Relaxed crystal structures

FeCo2P3 (Pnma), relaxed in r2SCAN:
{"group": "Pnma", "cell": {"a": 4.977, "b": 9.743, "c": 5.537}, "sites": [["Fe", "4c", -0.0014, 0.25, 0.1999], ["Co", "8d", -0.002, 0.583, 0.2012], ["P", "4c", 0.1894, 0.25, 0.5772], ["P", "8d", 0.1913, 0.5855, 0.5824]]}

Ag2FeS3 (Cc), relaxed in r2SCAN:
{"group": "Cc", "cell": {"a": 6.641, "b": 12.108, "c": 6.691, "beta": 107.62}, "sites": [["Fe", "4a", 0, 0.0798, 0], ["Ag", "4a", -0.0042, 0.4115, 0.003], ["Ag", "4a", -0.0161, 0.7522, -0.0076], ["S", "4a", 0.3488, 0.0825, 0.1134], ["S", "4a", 0.8783, 0.231, 0.1048], ["S", "4a", 0.893, 0.9312, 0.1467]]}

FeCo2As3 (Pnma), relaxed in r2SCAN:
{"group": "Pnma", "cell": {"a": 15.962, "b": 3.418, "c": 5.896}, "sites": [["Fe", "4c", -0.0002, 0.25, 0.2009], ["Co", "4c", 0.3318, 0.25, 0.1997], ["Co", "4c", 0.6679, 0.25, 0.2083], ["As", "4c", 0.0703, 0.25, 0.5793], ["As", "4c", 0.3983, 0.25, 0.5812], ["As", "4c", 0.7347, 0.25, 0.5893]]}

Na2FeS3 (P21), relaxed in r2SCAN:
{"group": "P2_1", "cell": {"a": 5.869, "b": 5.85, "c": 8.104, "beta": 110.35}, "sites": [["Na", "2a", 0.1061, 0, 0.188], ["Na", "2a", 0.2526, 0.5021, 0.5253], ["Fe", "2a", 0.3362, 0.933, 0.8445], ["S", "2a", 0.0273, 0.5026, 0.1729], ["S", "2a", 0.3038, 0.0112, 0.5759], ["S", "2a", 0.423, 0.5609, 0.8929]]}

Ni2FeS3 (Imm2), relaxed in r2SCAN:
{"group": "Imm2", "cell": {"a": 10.789, "b": 3.547, "c": 5.208}, "sites": [["Fe", "2a", 0, 0, 0], ["Ni", "4c", 0.344, 0, 0.0517], ["S", "2b", 0, 0.5, 0.2802], ["S", "4c", 0.3202, 0.5, 0.2953]]}

Cu2FeS3 (Pnma), relaxed in r2SCAN:
{"group": "Pnma", "cell": {"a": 6.131, "b": 11.037, "c": 6.392}, "sites": [["Fe", "4c", 0.1343, 0.25, 0.5832], ["Cu", "8d", 0.1265, 0.0831, 0.0854], ["S", "4c", 0.2645, 0.25, 0.914], ["S", "8d", 0.2561, 0.0861, 0.4155]]}
